Relaxed point defects in LuAlO3 (Pnma)

Each is one defect in a periodic cell, named by the atoms that it adds and removes. Nearby atoms may have rearranged, and its site needn't be the most stable one. Unless it was free, the lattice is the bulk crystal's, which may come from another functional.

O in place of one Lu atom (Al16Lu15O49, charge +1, atomic moments summing to 1.7 μB), loosely relaxed in r2SCAN:
80
Lattice="0 0 10.188 -5.3296 -7.3072 5.094 5.3296 -7.3072 5.094" pbc="T T T"
Al -2.643 -3.64 2.544
Lu -0.298 -1.856 2.664
O 1.094 -3.335 3.586
O -1.562 -3.279 4.056
O -0.143 -5.49 4.622
Lu 2.934 -5.491 5.04
Al 0.006 -7.305 5.105
Al 0.007 -3.676 5.104
Al 0.015 -0.049 5.073
Lu -2.35 -5.489 5.185
O 0.161 -1.859 5.581
O -3.644 -7.076 5.999
O 1.608 -6.935 6.139
O 1.608 -4.046 6.139
O -1.081 -6.966 6.642
O 4.274 -6.676 6.636
O -1.083 -4.012 6.642
O 2.886 -9.06 7.141
O -2.529 -9.174 7.184
Al -2.76 -7.331 7.606
Lu 0.293 -5.488 7.571
Lu -0.361 -9.136 7.722
Al 2.599 -7.291 7.714
Al 2.599 -3.69 7.715
Lu -0.361 -1.848 7.722
O -2.753 -5.49 8.053
O 2.421 -5.49 8.199
O 1.092 -10.587 8.608
O -4.221 -7.712 8.696
O 1.054 -7.705 8.682
O 1.055 -3.273 8.683
O -1.587 -10.669 9.214
O -1.602 -7.667 9.16
O 3.759 -7.648 9.16
O -1.603 -3.316 9.16
O -0.114 -12.797 9.625
O -0.165 -5.49 9.719
Al 0.102 -11.035 10.145
Lu -2.968 -9.153 10.113
Lu 2.33 -9.156 10.125
Al -0.025 -7.341 10.192
Al -0.025 -3.639 10.191
Lu -2.333 -5.491 10.28
Lu 2.973 -5.488 10.299
O 0.103 -9.201 10.689
O 0.101 -1.778 10.689
O 1.684 -11.214 11.096
O -3.715 -6.983 11.202
O 1.572 -6.983 11.194
O 1.571 -3.995 11.196
O -1.056 -11.612 11.73
O -1.075 -6.97 11.716
O 4.272 -6.971 11.706
O -1.077 -4.01 11.713
O -2.444 -9.228 12.234
O -0.422 -12.799 12.326
O 2.8 -9.112 12.279
Al 2.564 -10.957 12.702
Al -2.643 -7.341 12.731
Al 2.654 -7.314 12.724
Lu 0.305 -5.488 12.651
Al 2.656 -3.665 12.724
Lu -0.3 -9.125 12.852
O 2.509 -5.49 13.122
O -2.789 -5.491 13.211
O -4.24 -7.7 13.699
O 1.108 -10.573 13.792
O 1.092 -7.643 13.772
O -1.564 -7.702 14.245
O -1.57 -10.639 14.253
O 3.743 -7.618 14.306
O -0.127 -12.797 14.977
Lu -3.003 -9.136 15.218
Lu 2.362 -9.131 15.206
Al -5.228 -7.252 15.238
Al 0.015 -10.93 15.262
O 0.163 -9.121 15.771
O 1.615 -11.305 16.297
O -1.058 -11.318 16.802
Lu 0.376 -12.798 17.694

O in place of one Lu atom (Al16Lu15O49, charge -1), loosely relaxed in r2SCAN:
80
Lattice="0 0 10.188 -5.3296 -7.3072 5.094 5.3296 -7.3072 5.094" pbc="T T T"
Al -2.64 -3.644 2.549
Lu -0.289 -1.842 2.676
O 1.094 -3.342 3.582
O -1.561 -3.265 4.051
O -0.141 -5.49 4.595
Lu 2.931 -5.489 5.039
Al 0.009 -7.312 5.103
Al 0.008 -3.669 5.103
Lu -2.338 -5.492 5.207
O 0.157 -1.843 5.57
O -3.655 -7.055 5.985
O 1.598 -6.931 6.134
O 1.6 -4.044 6.138
O -1.059 -6.986 6.607
O 4.254 -6.697 6.609
O -1.059 -3.995 6.606
O 2.891 -9.05 7.141
O -2.548 -9.137 7.198
Al -2.782 -7.258 7.624
Lu 0.225 -5.491 7.603
Lu -0.376 -9.122 7.698
Al 2.589 -7.282 7.71
Al 2.586 -3.696 7.715
Lu -0.382 -1.855 7.7
O -2.693 -5.489 8.068
O 2.397 -5.49 8.2
O 1.091 -10.562 8.604
O -4.221 -7.74 8.7
O 1.048 -7.707 8.684
O 1.047 -3.272 8.687
O -1.601 -10.653 9.234
O -1.586 -7.674 9.172
O 3.748 -7.635 9.161
O -1.587 -3.307 9.172
O -0.14 -12.798 9.579
O -0.161 -5.49 9.76
Al 0.097 -11.044 10.123
Lu 2.325 -9.158 10.136
Lu -2.986 -9.129 10.105
Al -5.3 -7.296 10.148
Al -0.019 -7.347 10.202
Lu -2.362 -5.488 10.188
Al -0.021 -3.634 10.204
Lu 3.047 -5.491 10.287
O 0.113 -9.206 10.701
O 0.113 -1.776 10.703
O 1.676 -11.233 11.081
O -3.672 -7.007 11.206
O 1.593 -6.989 11.191
O 1.592 -3.99 11.194
O -1.068 -11.594 11.708
O -1.058 -6.987 11.732
O -1.059 -3.994 11.734
O 4.258 -7.043 11.76
O -2.441 -9.239 12.235
O -0.439 -12.793 12.321
O 2.78 -9.149 12.291
Lu 0.319 -5.494 12.622
Al 2.548 -11.027 12.721
Al -2.639 -7.336 12.735
Al 2.663 -7.332 12.725
Lu -0.291 -9.135 12.865
O 2.513 -5.49 13.12
O -2.804 -5.49 13.231
O -4.237 -7.727 13.696
O 1.107 -10.545 13.795
O 1.094 -7.639 13.769
O -1.563 -7.716 14.241
O -1.584 -10.652 14.258
O 3.726 -7.634 14.327
O -0.097 -12.797 15.101
Al 0.03 -10.991 15.243
Lu 2.343 -9.157 15.2
Lu -3.007 -9.127 15.232
Al -5.234 -7.246 15.215
O 0.157 -9.137 15.758
O 1.655 -11.281 16.303
O -1.072 -11.244 16.856
Lu 0.37 -12.801 17.599
Al -2.666 -10.954 17.82

O in place of one Lu atom (Al16Lu15O49, charge -3), loosely relaxed in r2SCAN:
80
Lattice="0 0 10.188 -5.3296 -7.3072 5.094 5.3296 -7.3072 5.094" pbc="T T T"
Al -2.65 -3.642 2.569
Lu -0.299 -1.755 2.638
O 1.077 -3.312 3.56
O -1.573 -3.255 4.074
O -0.171 -5.46 4.59
Al -0.008 -7.307 5.101
Al -5.164 -7.232 5.1
Lu 2.963 -5.376 5.137
Al -0.008 -3.62 5.087
Lu -2.329 -5.434 5.241
O 0.16 -1.807 5.582
O -3.463 -7.102 5.904
O 1.481 -6.883 6.141
O 1.545 -3.993 6.13
O 3.714 -6.885 6.471
O -1.041 -6.961 6.64
O -1.071 -3.964 6.61
O -2.517 -9.146 7.15
O 2.792 -9.124 7.21
Al -2.724 -7.269 7.621
Lu 0.243 -5.437 7.581
Lu -0.365 -9.147 7.727
Al 2.521 -7.288 7.734
Al 2.685 -3.688 7.651
Lu -0.359 -1.817 7.726
O -2.698 -5.48 8.065
O 2.38 -5.464 8.215
O 1.06 -10.599 8.664
O 1.037 -7.697 8.704
O 1.063 -3.27 8.668
O -4.123 -7.788 8.764
O -1.608 -10.604 9.149
O -1.571 -7.675 9.181
O 3.735 -7.632 9.166
O -1.588 -3.291 9.18
O -0.154 -12.791 9.665
O -0.171 -5.471 9.738
Lu 2.313 -9.154 10.13
Al -5.273 -7.271 10.141
Lu -2.959 -9.138 10.153
Al -0.013 -7.306 10.209
Lu -2.373 -5.477 10.19
Al -0.001 -3.637 10.198
Al 0.017 -11.023 10.27
Lu 3.087 -5.478 10.265
O 0.132 -9.127 10.694
O 0.146 -1.817 10.664
O 1.658 -11.204 11.133
O -3.684 -6.946 11.234
O 1.602 -6.937 11.198
O 1.605 -4.015 11.191
O -1.18 -11.258 11.646
O 4.264 -6.983 11.729
O -1.065 -6.931 11.723
O -1.06 -3.994 11.732
O -0.213 -14.227 11.977
O -2.516 -9.126 12.306
O 2.798 -9.129 12.257
Lu 0.337 -5.474 12.641
Al 2.557 -10.997 12.744
Al 2.678 -7.31 12.733
Lu -0.319 -9.191 12.832
Al -2.632 -7.296 12.752
O 2.519 -5.473 13.172
O -2.798 -5.472 13.271
O -4.242 -7.663 13.711
O 1.148 -10.499 13.835
O 1.094 -7.643 13.761
O -1.52 -7.715 14.226
O 3.775 -7.683 14.223
O -1.56 -10.634 14.27
O -0.074 -12.785 15.003
Lu -2.978 -9.136 15.185
Lu 2.378 -9.082 15.233
Al 0.059 -10.991 15.253
O 0.175 -9.137 15.786
O 1.639 -11.311 16.333
O -1.061 -11.278 16.835
Lu 0.358 -12.789 17.679
Al -2.665 -10.945 17.809

O in place of one Lu atom (Al16Lu15O49, charge -5), loosely relaxed in r2SCAN:
80
Lattice="0 0 10.188 -5.3296 -7.3072 5.094 5.3296 -7.3072 5.094" pbc="T T T"
Al -2.647 -3.665 2.568
Lu -0.268 -1.637 2.654
O 1.052 -3.298 3.556
O -1.583 -3.282 4.111
O -0.158 -5.45 4.579
Al -0.029 -7.31 5.096
Al 0.006 -3.599 5.103
Lu 2.96 -5.48 5.158
Lu -2.282 -5.373 5.251
O -3.357 -7.069 5.622
O 0.153 -1.826 5.665
O 1.559 -4.01 6.117
O 3.696 -7.213 6.183
O 1.402 -6.851 6.159
O -1.054 -6.953 6.616
O -1.058 -3.982 6.64
O -2.641 -9.092 7.118
O -4.947 -7.005 7.178
O 2.778 -9.169 7.293
Al -3.185 -7.186 7.509
Al 2.603 -7.287 7.63
Lu 0.245 -5.487 7.576
Al 2.69 -3.696 7.634
Lu -0.471 -9.03 7.721
Lu -0.385 -1.813 7.779
O -2.739 -5.476 8.038
O 2.465 -5.488 8.122
O 1.016 -10.596 8.657
O 1.06 -7.665 8.68
O 1.066 -3.311 8.663
O -4.027 -7.862 9.036
O -1.606 -10.579 9.108
O 3.753 -7.618 9.161
O -1.606 -3.283 9.181
O -1.524 -7.685 9.266
O -0.181 -12.8 9.72
O -0.178 -5.467 9.728
Lu 2.294 -9.149 10.04
Al 0.004 -11.012 10.249
Lu -2.895 -9.188 10.208
Al -5.253 -7.274 10.226
Al -0.005 -7.297 10.22
Lu -2.395 -5.528 10.163
Lu 3.121 -5.461 10.221
Al -0.017 -3.648 10.207
Al 0.097 -14.475 10.495
O 0.144 -9.122 10.709
O 0.132 -1.831 10.652
O 1.638 -11.208 11.125
O 1.594 -6.906 11.176
O 1.592 -4.03 11.183
O -3.694 -6.888 11.318
O -1.194 -11.246 11.615
O -1.061 -6.919 11.747
O 4.236 -6.926 11.678
O -1.08 -4.024 11.722
O 2.773 -9.138 12.159
O -2.506 -9.136 12.345
Lu 0.336 -5.457 12.649
Al 2.54 -10.972 12.737
Al 2.651 -7.319 12.666
Al 2.636 -3.616 12.704
Lu -0.297 -9.188 12.847
Al -2.647 -7.284 12.787
O 2.509 -5.456 13.184
O -2.8 -5.463 13.311
O -4.281 -7.686 13.663
O 1.087 -7.622 13.742
O 1.155 -10.479 13.84
O 3.714 -7.719 14.054
O -1.47 -7.755 14.185
O -1.554 -10.653 14.264
O -0.043 -12.777 14.992
Lu -3.018 -9.114 15.109
Al 0.096 -10.975 15.282
Lu 2.464 -8.985 15.295
O 0.206 -9.128 15.799
O 1.639 -11.337 16.348
O -1.083 -11.258 16.822
Lu 0.339 -12.798 17.749

O in place of one Lu atom (Al16Lu15O49, charge -2, atomic moments summing to 0.9 μB), loosely relaxed in r2SCAN:
80
Lattice="0 0 10.188 -5.3296 -7.3072 5.094 5.3296 -7.3072 5.094" pbc="T T T"
Al 2.668 -3.668 2.559
Lu -0.329 -1.78 2.628
O 1.072 -3.321 3.559
O -1.559 -3.264 4.046
O -0.176 -5.493 4.597
Al -5.291 -7.271 5.124
Lu 3.014 -5.547 5.141
Al 0.001 -3.662 5.087
Lu -2.363 -5.496 5.23
O 0.156 -1.841 5.588
O -3.659 -7.082 6.007
O 1.558 -6.945 6.112
O 1.617 -4.045 6.107
O 4.17 -7.011 6.535
O -1.071 -6.99 6.605
O -1.05 -4.009 6.607
O -2.541 -9.15 7.2
O 2.816 -9.132 7.179
Al -2.783 -7.266 7.636
Al 2.667 -7.288 7.637
Lu 0.259 -5.509 7.576
Lu -0.368 -9.127 7.704
Al 2.595 -3.673 7.692
Lu -0.384 -1.841 7.722
O -2.707 -5.487 8.063
O 2.432 -5.483 8.134
O 1.072 -10.588 8.608
O -4.216 -7.749 8.715
O 1.066 -7.685 8.667
O 1.052 -3.293 8.666
O -1.593 -10.643 9.234
O -1.587 -7.673 9.172
O 3.743 -7.633 9.171
O -1.594 -3.31 9.171
O -0.137 -12.804 9.632
O -0.159 -5.495 9.727
Al 0.095 -11.025 10.134
Lu 2.33 -9.152 10.107
Lu -2.999 -9.139 10.096
Al -5.3 -7.297 10.155
Al -0.008 -7.33 10.195
Lu -2.364 -5.498 10.189
Lu 3.059 -5.493 10.236
Al -0.008 -3.665 10.194
O 0.132 -9.168 10.683
O 0.135 -1.848 10.674
O 1.689 -11.208 11.07
O -3.681 -6.996 11.216
O 1.6 -6.956 11.191
O 1.606 -4.031 11.198
O -1.036 -11.401 11.726
O -1.056 -6.971 11.734
O 4.25 -7.023 11.744
O -1.066 -4.026 11.717
O -2.462 -9.204 12.237
O 2.781 -9.147 12.256
O -0.319 -12.415 12.458
Lu 0.334 -5.487 12.639
Al 2.552 -11.017 12.715
Al -2.654 -7.334 12.741
Al 2.662 -7.328 12.721
Al -2.647 -3.663 12.738
Lu -0.298 -9.134 12.84
O 2.512 -5.497 13.203
O -2.812 -5.495 13.25
O -4.252 -7.714 13.726
O 1.071 -7.644 13.75
O 1.12 -10.523 13.804
O -1.57 -7.72 14.239
O 3.725 -7.68 14.25
O -1.587 -10.644 14.259
O -0.089 -12.799 15.096
Al 0.035 -10.996 15.249
Lu -3.012 -9.136 15.237
Lu 2.349 -9.138 15.219
Al -0.006 -7.32 15.279
O 0.15 -9.147 15.761
O 1.648 -11.308 16.303
O -1.076 -11.264 16.859
Lu 0.355 -12.807 17.628

O in place of one Lu atom (Al16Lu15O49, charge -4, atomic moments summing to 0.9 μB), loosely relaxed in r2SCAN:
80
Lattice="0 0 10.188 -5.3296 -7.3072 5.094 5.3296 -7.3072 5.094" pbc="T T T"
Al -2.654 -3.664 2.573
Lu -0.299 -1.689 2.666
O 1.069 -3.305 3.551
O -1.582 -3.272 4.087
O -0.189 -5.453 4.573
Al -0.03 -7.304 5.097
Al -0.01 -3.615 5.085
Lu 2.955 -5.433 5.167
Al -5.247 -7.193 5.333
Lu -2.328 -5.417 5.253
O 0.161 -1.806 5.586
O -3.439 -7.1 5.878
O 1.547 -3.983 6.119
O 3.657 -7.183 6.173
O 1.383 -6.829 6.161
O -1.068 -6.954 6.641
O -1.068 -3.974 6.616
O -2.522 -9.146 7.135
O 2.758 -9.163 7.27
Al -2.735 -7.264 7.62
Al 2.581 -7.281 7.638
Lu 0.254 -5.451 7.575
Lu -0.361 -9.133 7.724
Lu -0.362 -1.799 7.734
O -2.704 -5.471 8.069
O 2.453 -5.475 8.127
O 1.036 -10.62 8.674
O 1.057 -7.67 8.683
O 1.064 -3.288 8.672
O -4.05 -7.811 8.847
O -1.602 -10.601 9.136
O -1.548 -7.679 9.184
O 3.73 -7.621 9.163
O -1.591 -3.27 9.184
O -0.169 -12.8 9.719
O -0.173 -5.467 9.732
Lu 2.3 -9.147 10.069
Lu -2.937 -9.166 10.169
Al -5.254 -7.258 10.155
Al -0.008 -7.296 10.2
Lu -2.384 -5.48 10.196
Lu 3.113 -5.47 10.221
Al -0.009 -3.638 10.207
Al 0.006 -11.02 10.272
O 0.129 -9.116 10.691
O 0.14 -1.822 10.697
O 1.641 -11.211 11.136
O 1.594 -6.915 11.18
O 1.603 -4.023 11.187
O -3.694 -6.927 11.27
O -1.192 -11.234 11.637
O -1.073 -6.929 11.724
O 4.252 -6.946 11.673
O -1.077 -4.019 11.726
O 2.786 -9.137 12.177
O 0.015 -14.191 12.257
O -2.524 -9.123 12.323
Lu 0.344 -5.475 12.64
Al -2.644 -10.984 12.737
Al 2.552 -10.977 12.741
Al 2.664 -7.319 12.676
Lu -0.312 -9.182 12.839
Al -2.652 -7.294 12.774
O 2.516 -5.47 13.191
O -2.807 -5.476 13.292
O -4.26 -7.662 13.74
O 1.082 -7.627 13.744
O 1.158 -10.474 13.837
O 3.753 -7.732 14.063
O -1.515 -7.724 14.22
O -1.56 -10.632 14.272
O -0.05 -12.774 14.97
Lu -3.011 -9.115 15.162
Al 0.086 -10.981 15.264
Lu 2.444 -9.003 15.267
O 0.196 -9.127 15.79
O 1.632 -11.332 16.349
O -1.058 -11.284 16.83
Lu 0.33 -12.814 17.738
Al -2.666 -10.949 17.804

O in place of one Al atom (Al15Lu16O49, charge +1, atomic moments summing to 1.8 μB), loosely relaxed in r2SCAN:
80
Lattice="0 0 10.188 -5.3296 -7.3072 5.094 5.3296 -7.3072 5.094" pbc="T T T"
Lu -0.355 -1.749 2.679
O 1.088 -3.303 3.543
O -1.569 -3.312 4.06
O -0.124 -5.497 4.618
Al 0.016 -3.679 5.044
Lu -2.318 -5.505 5.205
Lu 3.022 -5.512 5.284
O 0.142 -1.828 5.499
O -3.586 -6.971 6.134
O 1.593 -6.987 6.114
O 1.597 -3.98 6.108
O -1.008 -6.986 6.638
O -1.066 -3.995 6.607
O 4.165 -6.925 6.736
O -2.48 -9.162 7.192
O 2.806 -9.154 7.195
Lu 0.327 -5.483 7.54
Lu -0.371 -1.988 7.581
Lu -0.303 -9.131 7.687
Al -2.613 -7.311 7.651
Al 2.643 -7.304 7.668
O -2.775 -5.475 8.11
O 2.46 -5.451 8.122
O 1.095 -10.568 8.671
O 1.081 -7.675 8.667
O -4.228 -7.645 8.683
O 1.052 -3.281 8.665
O -1.552 -10.596 9.165
O -1.582 -7.681 9.19
O 3.714 -7.646 9.219
O -1.594 -3.294 9.163
O -0.276 -12.565 9.588
O -0.164 -5.501 9.665
Lu 2.345 -9.151 10.077
Lu -3.002 -9.144 10.105
Al 0.019 -10.864 10.237
Al 0.015 -7.3 10.179
Lu -2.349 -5.481 10.228
Lu 3.015 -5.463 10.217
Al -0.013 -3.736 10.16
O 0.173 -9.101 10.716
O 0.234 -2.05 10.837
O 1.583 -11.336 11.201
O 1.594 -6.905 11.184
O 1.585 -4.047 11.22
O -3.733 -6.949 11.25
O -1.073 -11.281 11.746
O 4.262 -6.951 11.718
O -1.022 -6.923 11.705
O -1.115 -4.097 11.696
O 2.806 -9.128 12.237
O -2.565 -9.074 12.289
Lu 0.352 -12.906 12.539
Al 2.645 -7.286 12.633
Al 2.622 -10.972 12.74
Al -2.514 -7.239 12.658
Lu 0.365 -5.451 12.667
Al -2.648 -3.677 12.749
Al -2.68 -10.929 12.767
Lu -0.328 -9.16 12.855
O -2.861 -5.516 13.257
O 2.551 -5.506 13.259
O -4.523 -7.708 13.726
O 1.087 -10.595 13.764
O 1.151 -7.688 13.761
O -1.596 -7.643 14.24
O -1.62 -10.574 14.285
O 3.815 -7.76 14.255
O -0.131 -12.789 14.769
O 5.167 -7.516 14.786
Al -0.019 -10.974 15.248
Al 0.003 -14.593 15.281
Lu 2.32 -9.199 15.266
Lu -3.032 -9.047 15.273
Al 0.034 -7.309 15.28
O 0.143 -9.144 15.725
O 1.586 -11.315 16.302
O -1.073 -11.329 16.794
Lu 0.33 -12.761 17.688
Al -2.645 -10.984 17.833

O in place of one Al atom (Al15Lu16O49, charge -1), loosely relaxed in r2SCAN:
80
Lattice="0 0 10.188 -5.3296 -7.3072 5.094 5.3296 -7.3072 5.094" pbc="T T T"
Lu -0.339 -1.793 2.477
O 1.06 -3.26 3.555
O -1.587 -3.304 4.069
O -0.123 -5.478 4.624
Lu -2.272 -5.453 5.107
Al 0.007 -3.618 5.101
Al -0.019 -0.057 5.08
Lu 3.016 -5.632 5.168
O 0.158 -1.833 5.651
O -3.454 -6.996 6.046
O 1.573 -6.97 6.137
O 1.616 -4.06 6.077
O -1.022 -6.986 6.644
O -1.104 -4.048 6.584
O 4.182 -6.97 6.906
O -2.513 -9.15 7.141
O 2.775 -9.152 7.173
Lu 0.317 -5.437 7.535
Al 2.661 -10.962 7.642
Al -2.652 -3.671 7.622
Al 2.661 -3.672 7.627
Lu -0.332 -9.176 7.682
Al -2.608 -7.327 7.683
Al 2.574 -7.333 7.718
Lu -0.372 -1.684 7.926
O -2.791 -5.509 8.136
O 2.446 -5.489 8.172
O -4.274 -7.673 8.612
O 1.058 -3.298 8.608
O 1.075 -10.602 8.687
O 1.051 -7.723 8.688
O -1.569 -10.614 9.171
O -1.578 -7.715 9.175
O 3.697 -7.685 9.228
O -1.616 -3.335 9.158
O -0.092 -12.703 9.602
O -0.149 -5.499 9.676
Lu -3.023 -9.163 10.092
Lu 2.347 -9.17 10.129
Al -0.014 -10.879 10.231
Al -0.002 -7.323 10.19
Al 0.022 -3.695 10.173
Lu -2.309 -5.454 10.264
Lu 2.992 -5.479 10.282
O 0.141 -13.711 10.574
O 0.114 -1.947 10.611
O 0.165 -9.132 10.728
O -3.699 -6.952 11.104
O 1.579 -11.37 11.198
O 1.579 -6.943 11.202
O 1.581 -4.069 11.217
O -1.07 -11.415 11.692
O 4.24 -6.968 11.719
O -1.069 -6.93 11.685
O -1.092 -4.036 11.703
O -2.434 -9.174 12.187
O 2.775 -9.16 12.247
Lu 0.356 -12.806 12.704
Al -2.617 -7.332 12.667
Al 2.604 -7.319 12.724
Lu 0.32 -5.472 12.664
Al 2.656 -3.66 12.727
Lu -0.331 -9.157 12.873
O -2.783 -5.472 13.17
O 2.491 -5.467 13.227
O -4.146 -7.655 13.556
O 1.061 -10.656 13.745
O 1.013 -7.649 13.729
O -1.565 -7.657 14.234
O 3.555 -7.64 14.231
O -1.61 -10.602 14.264
O -0.161 -12.81 14.835
Lu -3.141 -9.008 15.144
Lu 2.367 -9.137 15.202
Al -0.02 -10.968 15.282
Al -0.003 -7.324 15.275
O 0.17 -9.151 15.732
O 1.576 -11.337 16.304
O -1.061 -11.338 16.826
Lu 0.401 -12.891 17.625

O in place of one Al atom (Al15Lu16O49, charge -3), loosely relaxed in r2SCAN:
80
Lattice="0 0 10.188 -5.3296 -7.3072 5.094 5.3296 -7.3072 5.094" pbc="T T T"
Al -2.663 -3.658 2.556
Al 2.664 -3.67 2.587
Lu -0.37 -1.754 2.614
O 1.044 -3.293 3.574
O -1.595 -3.286 4.084
O -0.206 -5.477 4.651
Al -0.033 -7.299 5.098
Al -0.014 -3.638 5.12
Lu 3.202 -5.717 5.187
Lu -2.399 -5.509 5.161
O 0.139 -1.812 5.622
O 1.567 -6.987 6.125
O 1.607 -4.054 6.089
O -3.536 -6.938 6.235
O -1.098 -4.008 6.637
O -1.005 -6.986 6.674
O 4.148 -6.992 6.786
O 2.766 -9.157 7.2
O -2.497 -9.152 7.257
Lu 0.338 -5.445 7.528
Al 2.652 -3.655 7.632
Lu -0.319 -9.133 7.703
Al -2.601 -7.287 7.706
Al 2.626 -7.306 7.706
Lu -0.415 -1.786 7.836
O -2.792 -5.453 8.174
O 2.451 -5.476 8.158
O 1.046 -3.319 8.64
O 1.084 -10.563 8.679
O -4.272 -7.676 8.654
O 1.065 -7.688 8.693
O -1.572 -10.553 9.172
O -1.56 -7.682 9.192
O -1.61 -3.284 9.206
O 3.685 -7.657 9.257
O -0.081 -12.655 9.739
O -0.153 -5.486 9.675
Lu 2.324 -9.155 10.111
Lu -3.037 -9.134 10.085
Al -0.028 -10.918 10.222
Al 0.004 -7.298 10.198
Al 0.029 -3.711 10.224
Lu 3.026 -5.483 10.261
Lu -2.325 -5.41 10.265
O 0.155 -9.123 10.72
O 0.196 -2.084 10.888
O -3.629 -6.932 11.008
O 1.602 -11.304 11.227
O 1.574 -6.924 11.203
O 1.622 -4.116 11.244
O -1.037 -6.918 11.709
O 4.221 -6.86 11.684
O -1.12 -4.108 11.731
O -1.062 -11.332 11.763
O -2.469 -9.138 12.194
O 2.775 -9.13 12.224
Lu 0.363 -12.955 12.46
Al -2.578 -7.273 12.607
Al 2.604 -7.294 12.704
Lu 0.344 -5.467 12.712
Al 2.64 -10.957 12.754
Lu -0.355 -9.167 12.857
O -4.304 -7.476 13.058
O -2.821 -5.463 13.198
O 2.515 -5.465 13.262
O 0.944 -7.609 13.711
O 1.102 -10.54 13.788
O 3.5 -7.671 14.201
O -1.687 -7.645 14.249
O -1.625 -10.575 14.273
O -4.628 -7.98 14.403
O -0.155 -12.77 14.708
Lu 2.332 -9.098 15.242
Al 0.01 -14.58 15.29
Al -0.005 -10.976 15.251
Lu -3.082 -9.092 15.347
O 0.112 -9.127 15.732
O 1.555 -11.311 16.32
O -1.08 -11.295 16.8
Lu 0.285 -12.719 17.856

O in place of one Al atom (Al15Lu16O49, charge -5), loosely relaxed in r2SCAN:
80
Lattice="0 0 10.188 -5.3296 -7.3072 5.094 5.3296 -7.3072 5.094" pbc="T T T"
Lu -0.339 -1.677 2.315
O 1.039 -3.246 3.63
O -1.612 -3.29 4.088
O -0.143 -5.424 4.691
Al 0.026 -7.278 5.101
Lu 3.132 -5.591 5.114
Al -0.017 -3.556 5.114
Lu -2.327 -5.451 5.162
O 0.165 -1.785 5.682
O -3.59 -6.944 6.145
O 1.591 -6.918 6.119
O 1.618 -3.997 6.129
O -0.994 -6.879 6.632
O -1.118 -3.989 6.596
O 4.138 -6.934 6.763
O 2.734 -9.124 7.196
O -2.226 -9.018 7.196
Lu 0.338 -5.38 7.501
Al 2.665 -10.942 7.643
Al -2.568 -7.293 7.648
Lu -0.219 -9.154 7.652
Al 2.625 -7.268 7.686
Lu -0.431 -1.669 7.979
O -2.852 -5.492 8.074
O 2.457 -5.434 8.172
O -4.257 -7.708 8.616
O 1.094 -10.58 8.678
O 1.061 -7.661 8.653
O 1.068 -3.22 8.674
O -1.591 -10.559 9.144
O -1.75 -3.427 9.107
O -1.598 -7.618 9.217
O 3.702 -7.65 9.234
O -0.225 -5.473 9.579
O -0.114 -12.643 9.751
Lu -3.014 -9.148 10.044
Lu 2.315 -9.131 10.118
Al -0.051 -10.896 10.183
Al -5.297 -7.314 10.163
Al -0.01 -7.265 10.158
Lu 3.078 -5.568 10.248
Lu -2.329 -5.39 10.182
Al 0.15 -3.636 10.305
O -0.488 -1.833 10.264
O 0.12 -9.12 10.68
O 1.625 -7.11 11.116
O -3.694 -6.887 11.087
O 1.474 -4.668 11.15
O 1.591 -11.281 11.189
O 1.24 -2.588 11.512
O -1.048 -6.882 11.684
O 4.27 -6.902 11.699
O -1.113 -4.013 11.71
O -1.072 -11.294 11.755
O -2.461 -9.09 12.181
O 2.787 -9.126 12.246
Lu 0.346 -12.897 12.44
Al -2.644 -7.255 12.606
Al 2.524 -3.538 12.555
Al 2.613 -10.952 12.707
Al 2.564 -7.262 12.672
Al -2.67 -10.91 12.759
Lu -0.356 -9.118 12.848
Lu 0.276 -5.466 12.752
O -2.789 -5.441 13.191
O 2.466 -5.417 13.218
O -4.194 -7.572 13.512
O 1.046 -10.559 13.722
O 0.96 -7.564 13.675
O 3.496 -7.518 14.142
O -1.574 -7.56 14.234
O -1.624 -10.488 14.27
O -0.119 -12.774 14.666
Lu -3.251 -8.751 15.117
Al -0.01 -10.946 15.233
Lu 2.509 -9.102 15.204
O 0.223 -9.096 15.71
O 1.546 -11.314 16.322
O -1.103 -11.336 16.749
Lu 0.311 -12.824 17.875
